Relaxed structures from a DFT study of an O vacancy near the interface of amorphous Al2O3 on amorphous InGaZnO4

They can include metastable forms and reference structures, such as a clean host or a free molecule. Learned potentials proposed many of the starting structures, and made any amorphous part.

A periodic cell (Al52Ga20In20O157Zn20, charge +2), relaxed in r2SCAN:
269
Lattice="11 0 0 0 11 0 0 0 25.6374" pbc="T T T"
O 7.585 9.49 0.224
O 0.29 9.925 0.249
Ga 8.311 3.764 0.315
In 2.593 3.956 0.498
O 5.706 7.189 0.645
Zn 6.986 0.267 0.71
Zn 3.576 0.538 0.691
In 9.419 9.099 1.049
Ga 5.707 5.308 1.072
O 8.98 5.341 1.095
In 3.59 7.52 1.089
O 5.874 3.248 1.17
In 10.958 6.157 1.179
O 1.405 7.728 1.153
O 3.854 5.388 1.345
O 9.099 2.674 1.611
Zn 0 2.911 1.641
O 3.332 9.833 1.632
O 3.112 2.205 1.65
O 0.427 0.986 1.75
Zn 1.456 9.648 1.857
O 0.935 4.489 2.186
O 5.81 0.297 2.366
O 8.761 10.642 2.432
O 9.613 7.569 2.548
Ga 5.756 2.134 2.558
O 6.394 5.585 2.868
Zn 8.439 5.836 2.937
Ga 10.335 0.339 3.058
O 4.29 7.717 3.103
Ga 2.827 2.041 3.439
Zn 8.816 2.918 3.493
O 0.351 9.752 3.493
In 4.246 9.904 3.521
O 0.99 6.734 3.727
O 7.124 2.128 3.811
O 4.573 2.725 3.88
Zn 4.95 4.735 3.938
Ga 1.31 4.894 3.975
Ga 10.685 8.012 3.995
In 7.341 10.941 4.101
O 2.902 0.406 4.24
Zn 2.82 7.148 4.22
O 9.331 4.577 4.267
In 6.021 7.347 4.296
O 1.621 3.03 4.362
O 10.07 1.494 4.469
O 5.99 9.417 4.511
O 3.177 5.23 4.571
O 7.916 6.941 5.012
Zn 1.546 10.216 5.012
O 2.892 8.847 5.113
Ga 5.726 2.465 5.458
O 6.143 4.281 5.519
O 8.72 10.061 5.454
Zn 0.084 2.97 5.621
O 10.64 8.165 5.811
O 6.622 0.954 5.935
O 0.813 4.91 5.906
In 8.228 5.029 5.949
O 5.075 6.851 6.153
In 9.713 0.562 6.431
In 2.767 4.065 6.36
O 4.14 2.355 6.55
In 8.628 8.263 6.595
Zn 0.238 6.527 6.73
O 0.758 10.767 6.708
In 3.812 8.272 6.895
Zn 2.726 0.95 6.952
O 9.71 2.631 7.027
O 1.475 2.516 7.128
O 4.139 10.407 7.221
Zn 5.604 5.38 7.364
O 9.352 6.333 7.399
O 1.704 7.664 7.605
In 6.312 10.852 7.618
O 7.388 4.448 7.791
O 7.021 8.873 7.835
Ga 0.738 9.264 7.809
O 3.957 4.511 8.04
O 8.397 0.436 8.121
In 8.053 2.569 8.466
Ga 4.355 2.707 8.498
O 6.034 1.876 8.608
O 10.065 9.065 8.627
In 0.221 3.044 8.726
O 3.251 1.185 9.048
Zn 8.484 5.541 9.023
O 4.139 8.344 9.009
Ga 3.778 10.257 9.075
O 5.894 6.089 9.307
O 1.888 9.795 9.255
O 9.42 3.839 9.602
Zn 2.223 7.634 9.577
In 6.239 8.126 9.601
O 10.834 1.23 9.723
O 5.534 10.419 9.865
In 9.29 10.905 9.944
Zn 1.56 0.527 10.046
O 1.671 3.865 9.966
Ga 9.943 7.909 10.132
O 8.27 7.071 10.262
O 4.529 3.354 10.375
Ga 4.67 5.232 10.361
O 0.457 6.94 10.36
Zn 6.051 1.43 10.524
O 8.009 1.515 10.592
O 3.191 6.388 10.743
Ga 2.84 2.952 11.148
O 9.726 9.383 11.304
In 1.17 5.313 11.515
In 9.27 2.852 11.573
O 2.154 1.337 11.674
O 3.19 9.227 11.75
Zn 4.78 10.315 11.817
Ga 4.177 7.512 11.942
Zn 7.489 6.267 12.016
O 5.783 8.565 12.028
O 5.398 5.879 12.079
O 5.197 1.123 12.212
O 10.976 3.682 12.236
O 8.069 4.462 12.373
O 2.794 4.191 12.479
O 10.053 1.157 12.851
Ga 0.916 1.248 13.034
Ga 9.758 8.93 13.098
O 8.21 7.797 13.221
Ga 2.209 9.124 13.314
Zn 3.962 5.253 13.426
O 0.518 8.25 13.401
O 3.288 7.253 13.516
O 0.668 5.598 13.61
Ga 6.11 1.26 13.733
Ga 6.63 8.593 13.771
O 1.489 10.745 13.93
O 7.591 2.284 13.977
Al 0.184 3.97 14.016
Al 8.014 4.027 14.052
O 6.434 10.397 14.243
O 1.099 2.504 14.317
Al 0.661 6.958 14.633
O 9.5 9.936 14.59
O 9.573 3.766 14.815
In 9.349 1.067 14.863
O 7.428 5.48 14.944
O 3.101 9.21 15.043
O 5.753 7.654 15.213
O 4.173 5.679 15.33
Al 3.651 7.519 15.349
O 5.368 1.433 15.459
O 10.197 7.216 15.556
O 1.996 6.751 15.733
Al 1.972 10.429 15.672
O 3.115 3.413 15.839
Al 5.854 5.742 15.833
Al 8.631 6.482 16.002
Al 9.847 8.966 16.045
Al 6.268 10.973 15.967
Al 1.458 2.502 16.083
O 0.715 4.256 16.085
Al 2.446 5.035 16.13
O 7.958 0.281 16.347
O 2.31 0.992 16.319
O 8.203 8.235 16.34
Al 4.612 2.747 16.443
O 0.481 9.65 16.381
O 10.598 1.873 16.464
O 5.822 4.076 16.634
Al 9.913 3.583 16.677
O 5.525 9.7 16.854
Al 6.552 8.213 16.96
O 8.952 5.128 17.109
O 8.143 2.791 17.235
O 6.695 6.38 17.322
O 3.966 7.628 17.292
Al 7.331 4.295 17.579
O 2.745 10.13 17.671
Al 7.983 1.177 17.871
O 2.563 5.197 17.885
Al 4.184 9.262 17.902
O 4.322 1.958 17.966
O 1.578 2.58 18.075
Al 0.997 9.575 18.101
Al 2.662 1.04 18.172
Al 2.754 6.857 18.38
O 10.355 3.513 18.506
O 6.503 0.523 18.602
O 1.401 7.939 18.57
O 10.217 9.093 18.591
Al 10.943 1.796 18.698
Al 1.198 4.297 18.686
O 6.789 8.467 18.727
O 0.92 0.208 18.842
O 9.387 0.837 18.842
O 0.152 5.737 18.89
Al 9.496 5.031 19.244
Al 7.244 6.754 19.161
O 7.498 4.731 19.289
O 8.979 6.809 19.319
Al 10.726 7.427 19.292
Al 5.145 1.494 19.497
O 4.581 9.309 19.654
Al 9.515 10.293 19.697
Al 6.409 9.929 19.819
O 3.38 0.847 19.895
O 3.489 6.731 19.98
O 5.976 6.361 20.34
O 1.906 4.247 20.378
O 0.499 1.92 20.472
O 6.036 2.783 20.457
O 8.017 10.173 20.523
Al 1.01 0.196 20.748
Al 6.173 4.601 20.8
Al 4.883 7.735 20.783
O 5.614 0.329 20.872
O 2.083 9.745 20.854
O 9.803 4.697 20.963
O 0.135 7.461 21.018
Al 3.781 10.431 20.981
Al 2.981 5.471 21.1
O 10.478 10.373 21.116
Al 1.333 3.001 21.517
O 6.248 8.753 21.461
O 4.412 4.554 21.639
Al 6.636 1.642 21.839
Al 0.09 5.778 21.848
Al 1.682 8.174 21.796
O 3.648 8.28 22.019
O 1.864 6.292 22.189
Al 7.621 9.611 22.16
O 8.296 2.338 22.266
O 7.214 4.855 22.299
Al 8.894 4.193 22.411
O 2.727 2.455 22.519
O 1.038 0.471 22.555
O 0.476 3.994 22.662
O 3.904 10.94 22.773
Al 4.176 3.365 22.933
Al 10.637 10.248 22.903
O 7.008 0.097 23.018
O 9.09 9.081 23.012
O 5.639 2.39 23.135
O 9.806 5.939 23.108
Al 2.506 0.856 23.33
O 0.792 8.86 23.293
O 5.046 6.449 23.559
Al 4.165 7.918 23.65
Al 6.6 5.768 23.703
Al 9.3 7.463 23.78
Al 5.378 10.837 23.77
Al 8.739 1.733 23.892
O 10.031 0.543 24.205
O 9.341 3.548 24.218
O 7.597 7.173 24.197
O 5.38 9.128 24.259
Al 0.123 3.956 24.354
O 4.089 3.489 24.696
O 2.851 8.052 24.784
O 2.175 0.536 24.987
Al 5.742 2.652 25.027
Al 1.065 8.4 25.03
O 6.714 4.618 25.089
O 7.528 1.96 25.192
O 1.018 5.173 25.231
O 10.287 7.67 25.245
Al 6.578 8.229 25.209
O 5.225 0.82 25.253
O 0.622 2.594 25.357
Al 0.47 0.759 25.516

A periodic cell (Al52Ga20In20O157Zn20, charge +2), relaxed in r2SCAN:
269
Lattice="11 0 0 0 11 0 0 0 25.6374" pbc="T T T"
O 7.578 9.491 0.22
O 0.281 9.923 0.239
Ga 8.298 3.769 0.326
In 2.576 3.95 0.505
O 5.685 7.186 0.634
Zn 6.99 0.27 0.723
Zn 3.578 0.534 0.702
Ga 5.691 5.305 1.078
O 8.967 5.346 1.099
In 3.575 7.519 1.094
O 1.393 7.725 1.147
In 9.41 9.096 1.054
O 5.868 3.245 1.176
In 10.95 6.151 1.178
O 3.838 5.387 1.337
O 9.092 2.676 1.613
Zn 10.991 2.907 1.644
O 3.322 9.83 1.64
O 0.415 0.983 1.743
O 3.103 2.2 1.658
Zn 1.446 9.645 1.854
O 0.935 4.487 2.171
O 5.799 0.296 2.363
O 8.747 10.646 2.416
O 9.608 7.566 2.546
Ga 5.75 2.132 2.565
O 6.384 5.583 2.865
Zn 8.431 5.835 2.949
Ga 10.325 0.332 3.053
O 4.28 7.71 3.102
Ga 2.822 2.037 3.45
Zn 8.815 2.913 3.501
O 0.341 9.746 3.486
In 4.229 9.894 3.536
O 0.987 6.723 3.715
O 7.122 2.123 3.812
O 4.568 2.719 3.888
Zn 4.952 4.728 3.951
Ga 1.302 4.884 3.974
Ga 10.681 8.001 3.994
In 7.332 10.937 4.102
Zn 2.818 7.131 4.228
O 2.894 0.404 4.261
O 1.59 3.021 4.34
O 9.338 4.576 4.263
In 6.016 7.342 4.296
O 10.06 1.486 4.456
O 5.984 9.409 4.501
O 3.171 5.211 4.568
O 7.911 6.927 5.01
Zn 1.531 10.2 5.017
O 2.88 8.834 5.115
O 8.72 10.046 5.434
Ga 5.729 2.463 5.468
O 6.153 4.278 5.517
Zn 0.093 2.961 5.629
O 10.634 8.153 5.806
O 6.613 0.942 5.934
O 0.822 4.913 5.913
In 8.249 5.018 5.96
O 5.045 6.832 6.129
In 9.707 0.554 6.414
In 2.777 4.083 6.383
O 4.149 2.375 6.559
In 8.623 8.256 6.597
Zn 0.235 6.526 6.744
O 0.745 10.762 6.705
Zn 2.75 0.952 6.929
In 3.803 8.256 6.904
O 9.716 2.621 7.008
O 1.492 2.52 7.122
O 4.143 10.393 7.198
Zn 5.619 5.374 7.345
O 9.35 6.329 7.406
O 1.693 7.666 7.618
In 6.317 10.841 7.624
O 7.397 4.427 7.79
O 7.016 8.859 7.835
Ga 0.735 9.271 7.821
O 8.41 0.418 8.103
O 3.97 4.515 8.067
In 8.07 2.552 8.466
Ga 4.36 2.697 8.527
O 6.04 1.87 8.616
O 10.062 9.052 8.633
In 0.256 3.063 8.723
O 3.253 1.171 9.013
Zn 8.469 5.527 9.038
O 4.13 8.343 9.012
Ga 3.777 10.253 9.052
O 5.886 6.101 9.251
O 1.882 9.811 9.255
O 9.454 3.834 9.568
Zn 2.201 7.658 9.604
In 6.248 8.119 9.624
O 10.844 1.253 9.735
O 5.53 10.409 9.852
In 9.322 10.884 9.926
Zn 1.584 0.562 10.041
O 1.676 3.9 9.992
Ga 9.92 7.884 10.139
Ga 4.638 5.242 10.275
O 8.253 7.05 10.273
O 4.508 3.366 10.388
O 0.453 6.955 10.41
Zn 6.087 1.376 10.525
O 8.038 1.487 10.555
O 3.166 6.376 10.727
Ga 2.832 3.01 11.203
O 9.731 9.365 11.301
In 9.369 2.795 11.51
In 1.159 5.342 11.586
O 2.199 1.356 11.671
O 3.127 9.178 11.751
Zn 4.69 10.297 11.793
Ga 4.16 7.486 11.924
O 5.398 5.883 12.001
O 5.748 8.57 12.002
Zn 7.478 6.168 12.098
O 5.145 1.097 12.17
O 0.057 3.634 12.239
O 8.174 4.379 12.268
O 2.791 4.238 12.557
O 10.108 1.111 12.784
Ga 0.953 1.227 13.016
Ga 9.73 8.903 13.085
O 8.193 7.778 13.208
Ga 2.18 9.038 13.345
Zn 4.12 5.219 13.424
O 3.297 7.237 13.515
O 0.456 8.223 13.537
Ga 6.069 1.209 13.684
O 0.463 5.611 13.674
Ga 6.61 8.569 13.732
O 7.614 2.126 13.812
Al 7.948 3.884 13.927
O 1.523 10.717 13.904
Al 0.142 3.928 14.025
O 6.384 10.367 14.224
O 1.073 2.459 14.334
O 9.483 9.963 14.542
O 6.907 5.069 14.572
In 9.347 1.098 14.788
O 9.508 3.587 14.772
Al 0.543 6.921 14.776
O 3.076 9.173 15.077
O 5.791 7.65 15.21
Al 3.634 7.486 15.345
O 5.394 1.466 15.438
O 4.154 5.675 15.359
Al 1.976 10.441 15.645
O 1.981 6.72 15.737
O 3.114 3.39 15.844
Al 5.866 5.678 15.782
O 10.258 7.314 15.921
Al 6.27 10.982 15.928
Al 9.855 9.106 16.035
Al 1.467 2.477 16.086
O 0.69 4.227 16.066
Al 2.461 5.014 16.108
O 7.957 0.293 16.302
O 2.343 0.979 16.323
O 0.478 9.761 16.41
O 10.613 1.826 16.502
Al 4.616 2.745 16.462
O 8.251 8.458 16.541
Al 9.897 3.519 16.63
O 5.747 4.109 16.811
O 5.516 9.733 16.842
Al 8.872 6.781 16.925
Al 6.533 8.245 16.893
O 8.934 5.021 17.009
O 6.855 6.405 17.21
O 8.131 2.734 17.258
O 4.012 7.614 17.293
Al 7.334 4.234 17.556
O 2.772 10.129 17.712
Al 7.986 1.116 17.859
O 2.557 5.178 17.875
Al 4.209 9.255 17.909
O 4.339 1.91 17.966
O 1.593 2.569 18.073
Al 1.038 9.59 18.11
Al 2.68 1.025 18.181
Al 2.803 6.831 18.355
O 10.355 3.487 18.493
O 1.453 7.921 18.53
O 6.518 0.479 18.623
Al 10.944 1.765 18.649
Al 1.207 4.27 18.673
O 6.669 8.401 18.721
O 10.299 9.093 18.665
O 9.39 0.796 18.836
O 8.974 6.827 18.822
O 0.942 0.214 18.857
O 0.14 5.717 18.874
Al 7.163 6.705 19.106
Al 9.5 4.962 19.185
Al 10.829 7.43 19.24
O 7.528 4.776 19.254
Al 5.159 1.478 19.501
O 4.56 9.315 19.679
Al 9.527 10.277 19.718
Al 6.393 9.908 19.818
O 3.384 0.859 19.923
O 3.498 6.712 19.975
O 5.971 6.337 20.349
O 6.049 2.788 20.449
O 1.884 4.244 20.379
O 0.473 1.926 20.461
O 8.019 10.072 20.5
Al 0.992 0.211 20.756
Al 6.143 4.587 20.835
Al 4.871 7.731 20.791
O 5.634 0.328 20.882
O 9.72 4.805 20.926
O 2.053 9.743 20.852
O 0.083 7.461 20.983
Al 3.757 10.43 20.987
Al 2.961 5.466 21.096
O 10.455 10.407 21.149
Al 1.303 2.997 21.514
O 6.229 8.735 21.482
O 4.39 4.544 21.643
Al 6.637 1.645 21.843
Al 0.052 5.796 21.832
Al 1.658 8.182 21.797
O 3.619 8.273 22.018
O 1.822 6.296 22.161
Al 7.608 9.599 22.164
O 8.298 2.35 22.266
O 7.199 4.853 22.311
Al 8.893 4.212 22.416
O 2.689 2.482 22.545
O 1.037 0.479 22.563
O 0.375 3.985 22.622
O 3.895 10.95 22.771
Al 4.159 3.364 22.947
Al 10.624 10.259 22.923
O 7.01 0.097 23.014
O 9.077 9.08 23.022
O 5.627 2.392 23.131
O 9.784 5.951 23.104
Al 2.5 0.867 23.342
O 0.771 8.854 23.288
O 5.029 6.448 23.535
Al 4.154 7.921 23.649
Al 6.581 5.769 23.715
Al 9.28 7.467 23.796
Al 5.374 10.842 23.768
Al 8.733 1.745 23.897
O 10.023 0.552 24.209
O 9.323 3.559 24.23
O 7.577 7.174 24.203
Al 0.107 3.953 24.345
O 5.369 9.131 24.255
O 4.081 3.484 24.705
O 2.838 8.052 24.78
O 2.172 0.535 24.996
Al 5.734 2.65 25.035
Al 1.054 8.396 25.03
O 6.696 4.619 25.095
O 7.518 1.962 25.192
O 1.007 5.172 25.209
O 10.276 7.666 25.25
Al 6.563 8.236 25.214
O 5.218 0.821 25.25
O 0.616 2.594 25.346
Al 0.466 0.759 25.519

A periodic cell (Al52Ga20In20O157Zn20, charge +2), relaxed in r2SCAN:
269
Lattice="11 0 0 0 11 0 0 0 25.6374" pbc="T T T"
O 7.581 9.481 0.222
O 0.28 9.914 0.238
Ga 8.293 3.757 0.311
In 2.577 3.946 0.495
O 5.69 7.171 0.614
Zn 6.97 0.256 0.706
Zn 3.568 0.532 0.691
Ga 5.691 5.296 1.074
O 8.965 5.335 1.08
In 3.58 7.514 1.076
O 1.396 7.718 1.131
In 9.414 9.089 1.058
O 5.871 3.24 1.171
In 10.95 6.146 1.174
O 3.838 5.383 1.325
O 3.089 2.2 1.64
O 9.079 2.668 1.61
Zn 10.979 2.894 1.634
O 3.332 9.81 1.607
O 0.403 0.972 1.746
Zn 1.454 9.639 1.849
O 0.925 4.468 2.172
O 5.804 0.285 2.353
O 9.611 7.547 2.542
O 8.766 10.616 2.456
Ga 5.772 2.12 2.563
O 6.387 5.573 2.865
Zn 8.432 5.812 2.934
Ga 10.341 0.32 3.081
O 4.301 7.702 3.089
Ga 2.823 2.027 3.434
Zn 8.816 2.894 3.502
O 0.356 9.729 3.489
In 4.255 9.886 3.501
O 1 6.716 3.69
O 7.133 2.093 3.816
O 4.572 2.7 3.875
Zn 4.961 4.712 3.96
Ga 1.31 4.876 3.961
Ga 10.691 7.985 3.988
In 7.353 10.924 4.128
O 2.888 0.37 4.184
Zn 2.828 7.127 4.205
O 9.316 4.562 4.263
In 6.023 7.33 4.307
O 1.616 3.012 4.364
O 10.072 1.475 4.492
O 5.997 9.399 4.499
O 3.176 5.21 4.558
O 7.914 6.926 5.035
Zn 1.559 10.189 5.011
O 2.903 8.82 5.105
Ga 5.689 2.433 5.477
O 6.137 4.24 5.529
O 8.72 10.065 5.511
Zn 0.07 2.97 5.636
O 10.641 8.138 5.798
O 6.585 0.922 5.941
O 0.802 4.909 5.879
In 8.227 5.009 5.961
O 5.075 6.822 6.159
In 2.745 4.049 6.352
In 9.727 0.563 6.484
O 4.091 2.322 6.544
In 8.646 8.245 6.626
Zn 0.24 6.514 6.738
O 0.786 10.75 6.713
In 3.812 8.248 6.895
Zn 2.666 0.941 6.996
O 9.672 2.65 7.037
O 1.433 2.538 7.16
O 4.132 10.378 7.22
Zn 5.594 5.362 7.39
O 9.364 6.302 7.418
O 1.707 7.647 7.611
In 6.309 10.818 7.629
O 7.377 4.455 7.8
Ga 0.749 9.253 7.834
O 7.032 8.839 7.873
O 3.936 4.493 8.023
O 8.371 0.44 8.15
In 8.02 2.572 8.487
Ga 4.321 2.701 8.496
O 6.005 1.888 8.6
O 10.06 9.033 8.606
In 0.162 3.055 8.766
O 3.242 1.167 9.04
Zn 8.473 5.532 9.049
O 4.153 8.309 9.012
Ga 3.776 10.22 9.067
O 1.899 9.766 9.274
O 5.908 6.044 9.354
O 10.856 1.153 9.566
Zn 2.244 7.58 9.577
In 6.253 8.079 9.638
O 9.347 3.805 9.681
O 5.529 10.414 9.845
Zn 1.565 0.518 10.034
O 1.604 3.887 10.003
In 9.28 10.936 9.979
Ga 9.959 7.921 10.147
O 8.311 7.039 10.323
O 4.483 3.349 10.397
Ga 4.704 5.214 10.445
O 0.465 6.936 10.379
Zn 6 1.414 10.497
O 7.96 1.49 10.636
O 3.195 6.354 10.764
Ga 2.793 2.99 11.162
O 9.841 9.43 11.29
In 1.089 5.31 11.557
O 2.115 1.365 11.659
In 9.082 2.865 11.728
O 3.215 9.198 11.748
Zn 4.798 10.272 11.772
Ga 4.177 7.464 11.967
O 5.801 8.518 11.973
O 5.154 1.087 12.187
O 5.354 5.845 12.171
Zn 7.709 6.233 12.177
O 10.842 3.702 12.267
O 2.692 4.186 12.542
O 7.87 4.381 12.575
O 10.048 1.09 12.805
Ga 0.89 1.247 13.013
O 8.319 7.938 13.116
Ga 9.848 9.06 13.108
Ga 2.262 9.138 13.317
O 0.571 8.297 13.408
Zn 3.935 5.197 13.473
O 3.269 7.251 13.538
Ga 6.162 1.189 13.643
O 0.511 5.627 13.652
Ga 6.702 8.581 13.68
O 7.638 2.171 13.924
O 1.574 10.788 13.925
Al 0.058 3.98 14.035
O 6.549 10.36 14.172
O 0.96 2.485 14.337
Al 7.783 4.008 14.34
Al 0.706 7.005 14.635
O 9.573 9.995 14.649
O 7.712 5.891 14.722
In 9.361 1.116 14.848
O 9.475 3.656 14.886
O 5.783 7.7 15.13
O 3.148 9.218 15.059
O 5.313 1.258 15.341
Al 3.695 7.51 15.348
O 4.272 5.686 15.361
Al 6.045 5.852 15.538
O 3.07 3.427 15.735
O 2.044 6.727 15.718
O 10.341 7.364 15.663
Al 2.045 10.461 15.655
O 6.5 4.105 15.777
Al 6.346 10.901 15.883
Al 8.793 6.588 15.951
Al 1.374 2.529 16.083
O 0.688 4.264 16.112
Al 2.496 5.038 16.128
Al 9.895 9.07 16.15
O 2.504 1.088 16.202
Al 4.061 2.102 16.209
O 7.973 0.325 16.351
O 8.239 8.275 16.378
O 0.553 9.785 16.393
O 10.637 1.85 16.544
Al 9.906 3.583 16.708
O 5.569 9.688 16.822
Al 6.564 8.173 16.936
O 9.008 5.184 17.043
O 6.625 6.309 17.238
O 8.177 2.827 17.324
O 3.964 7.665 17.281
Al 7.369 4.388 17.381
O 2.792 10.221 17.652
Al 7.967 1.201 17.887
O 4.313 1.889 17.92
O 2.578 5.196 17.88
Al 4.217 9.292 17.876
O 1.605 2.565 18.052
Al 1.044 9.604 18.094
Al 2.65 1.044 18.306
Al 2.769 6.867 18.36
O 10.384 3.53 18.516
O 1.418 7.962 18.541
O 10.221 9.118 18.501
O 6.509 0.503 18.614
Al 10.925 1.795 18.673
Al 1.192 4.31 18.664
O 6.742 8.412 18.707
O 0.949 0.224 18.845
O 9.385 0.827 18.841
O 0.152 5.756 18.862
Al 7.221 6.703 19.122
O 7.466 4.757 19.163
Al 9.481 5.048 19.207
Al 10.72 7.437 19.246
O 8.966 6.826 19.273
Al 5.17 1.482 19.48
O 4.569 9.326 19.636
Al 9.506 10.276 19.672
Al 6.401 9.904 19.806
O 3.397 0.883 19.951
O 3.483 6.732 19.968
O 5.965 6.341 20.329
O 6.044 2.778 20.433
O 1.89 4.244 20.357
O 0.494 1.918 20.456
O 8.017 10.118 20.496
Al 0.989 0.199 20.765
Al 6.153 4.589 20.779
Al 4.878 7.723 20.771
O 2.075 9.76 20.834
O 5.622 0.319 20.87
O 9.768 4.716 20.929
O 0.123 7.482 20.974
Al 3.787 10.421 21.001
Al 2.967 5.467 21.082
O 10.469 10.355 21.095
O 6.231 8.746 21.445
Al 1.312 3.009 21.506
O 4.39 4.532 21.614
Al 6.632 1.637 21.833
Al 0.062 5.796 21.815
Al 1.668 8.181 21.776
O 3.638 8.303 21.996
Al 7.606 9.598 22.148
O 1.84 6.298 22.156
O 8.292 2.331 22.252
O 7.2 4.843 22.275
Al 8.887 4.194 22.394
O 2.695 2.46 22.521
O 1.016 0.464 22.557
O 0.433 3.997 22.637
O 3.892 10.947 22.777
Al 4.159 3.356 22.924
Al 10.613 10.236 22.899
O 7.002 0.088 23.006
O 9.076 9.074 22.999
O 5.625 2.384 23.12
O 9.785 5.949 23.076
Al 2.486 0.858 23.333
O 0.777 8.853 23.275
O 5.033 6.45 23.494
Al 4.157 7.921 23.63
Al 6.58 5.759 23.683
Al 9.281 7.458 23.777
Al 5.372 10.839 23.768
Al 8.73 1.734 23.884
O 10.012 0.532 24.194
O 9.323 3.551 24.204
O 7.577 7.164 24.182
O 5.376 9.124 24.245
Al 0.107 3.946 24.341
O 4.075 3.48 24.686
O 2.84 8.042 24.759
O 2.16 0.529 24.987
Al 5.732 2.654 25.023
Al 1.054 8.39 25.017
O 6.688 4.605 25.07
O 5.215 0.82 25.247
O 7.517 1.957 25.18
O 1.003 5.162 25.215
O 10.273 7.662 25.235
Al 6.571 8.224 25.201
O 0.596 2.58 25.342
Al 0.454 0.746 25.515
